Relaxed structures: P-6m2 WC(10-10) on P213 RhSi(100)

5 cells of WC(10-10) on 2 of RhSi(100), with [1-21-6] along [011]; the film is strained by +4.4% and +1.8% in the plane and −1.9% along its normal. The learned potential PET-MAD placed the film on the substrate, for up to three pairs of terminations. DFT then relaxed up to 6 Å on each side of the interface, with the rest of the substrate held and the rest of the film rigid, and the same atoms of each slab alone.

The interface (25 C, 20 Rh, 20 Si and 25 W atoms), relaxed in r2SCAN+rVV10:
90
Lattice="4.6776 4.6776 0 -4.6776 4.6776 0 0 0 35.84" pbc="T T F"
Si -0.51 1.924 6.837
Si -0.51 6.602 6.837
Rh 1.879 2.722 6.856
Rh 1.879 7.4 6.856
Si -2.75 5.088 7.503
Si 1.928 5.088 7.503
Rh -0.437 4.27 7.636
Rh 4.241 4.27 7.636
Rh 0.424 1.891 9.107
Si -1.905 2.77 9.052
Rh 0.424 6.569 9.107
Si -1.905 7.448 9.052
Si -4.247 4.249 9.911
Si 0.431 4.249 9.911
Rh -1.906 5.128 9.945
Rh 2.772 5.128 9.945
Si -0.439 1.909 11.393
Rh -2.784 2.797 11.378
Rh 1.894 2.797 11.378
Si -0.439 6.587 11.393
Si -2.775 5.112 12.245
Si 1.903 5.112 12.241
Rh -0.464 4.225 12.277
Rh 4.218 4.219 12.272
Rh 0.456 1.892 13.687
Si -1.912 2.765 13.734
Rh 0.456 6.558 13.697
Si -1.905 7.445 13.736
Si -4.215 4.24 14.547
Si 0.43 4.235 14.566
Rh -1.896 5.13 14.625
Rh 2.806 5.133 14.608
Si -0.427 1.942 16.059
Rh 1.858 2.828 16.059
Si -0.414 6.593 16.072
Rh 1.866 7.424 16.074
Rh -0.483 4.256 16.918
Si 1.846 5.146 16.858
Si -2.864 5.226 16.907
Rh -0.381 8.937 16.866
C 1.897 1.9 18.368
C 2.844 4.768 18.496
C -0.904 2.922 18.576
C -3.785 3.831 18.559
C -0.005 5.625 18.566
W 1.882 6.647 19.188
W -0.943 7.551 19.231
W -0.004 0.998 19.255
W 0.923 3.788 19.25
W -1.842 4.741 19.274
C 0.486 2.417 20.898
C -2.348 3.338 20.898
C 4.209 4.277 20.902
C 1.414 5.212 20.881
C -1.404 6.147 20.898
W -1.403 1.472 21.703
W 2.351 3.339 21.713
W -0.458 4.278 21.719
W -3.277 5.214 21.719
W 0.472 7.081 21.7
C 1.875 1.939 23.372
C -0.931 2.875 23.372
C -3.738 3.81 23.372
C 2.811 4.746 23.372
C 0.004 5.681 23.372
W 0.005 1.002 24.19
W 0.94 3.808 24.19
W -1.867 4.744 24.19
W 1.876 6.615 24.19
W -0.931 7.55 24.19
C 0.471 2.402 25.839
C -2.336 3.338 25.839
C 4.213 4.273 25.839
C 1.406 5.209 25.839
C -1.4 6.144 25.839
W -1.4 1.468 26.677
W 2.342 3.34 26.677
W -0.464 4.275 26.677
W -3.271 5.21 26.677
W 0.471 7.082 26.677
C 1.875 1.935 28.378
C -0.932 2.871 28.378
C -3.739 3.806 28.378
C 2.81 4.742 28.378
C 0.004 5.677 28.378
W 0.006 1 29.038
W 0.941 3.807 29.038
W -1.866 4.742 29.038
W 1.877 6.614 29.038
W -0.93 7.549 29.038

The strained slab of P-6m2 WC(10-10) alone (25 C and 25 W atoms), relaxed in r2SCAN+rVV10:
50
Lattice="4.6776 4.6776 0 -4.6776 4.6776 0 0 0 24" pbc="T T F"
C 1.913 1.926 6.803
C -0.894 2.862 6.803
C -3.7 3.797 6.803
C 2.849 4.733 6.804
C 0.042 5.668 6.804
W 0.041 0.991 7.362
W 0.977 3.797 7.362
W -1.83 4.733 7.362
W 1.912 6.604 7.362
W -0.894 7.539 7.362
C 0.51 2.395 9.063
C -2.297 3.33 9.063
C 4.252 4.266 9.063
C 1.446 5.201 9.063
C -1.361 6.136 9.063
W -1.361 1.46 9.867
W 2.381 3.331 9.867
W -0.425 4.266 9.867
W -3.232 5.202 9.867
W 0.51 7.073 9.867
C 1.913 1.928 11.532
C -0.894 2.864 11.532
C -3.7 3.799 11.532
C 2.848 4.735 11.532
C 0.042 5.67 11.532
W 0.042 0.991 12.35
W 0.978 3.797 12.35
W -1.829 4.733 12.35
W 1.913 6.604 12.35
W -0.893 7.539 12.35
C 0.508 2.391 13.998
C -2.298 3.327 13.998
C 4.25 4.262 13.998
C 1.444 5.198 13.998
C -1.363 6.133 13.998
W -1.362 1.458 14.836
W 2.38 3.329 14.836
W -0.427 4.264 14.836
W -3.233 5.2 14.836
W 0.509 7.071 14.836
C 1.912 1.924 16.537
C -0.894 2.86 16.537
C -3.701 3.795 16.537
C 2.848 4.731 16.537
C 0.041 5.666 16.537
W 0.043 0.99 17.197
W 0.979 3.796 17.197
W -1.828 4.732 17.197
W 1.914 6.603 17.197
W -0.892 7.538 17.197
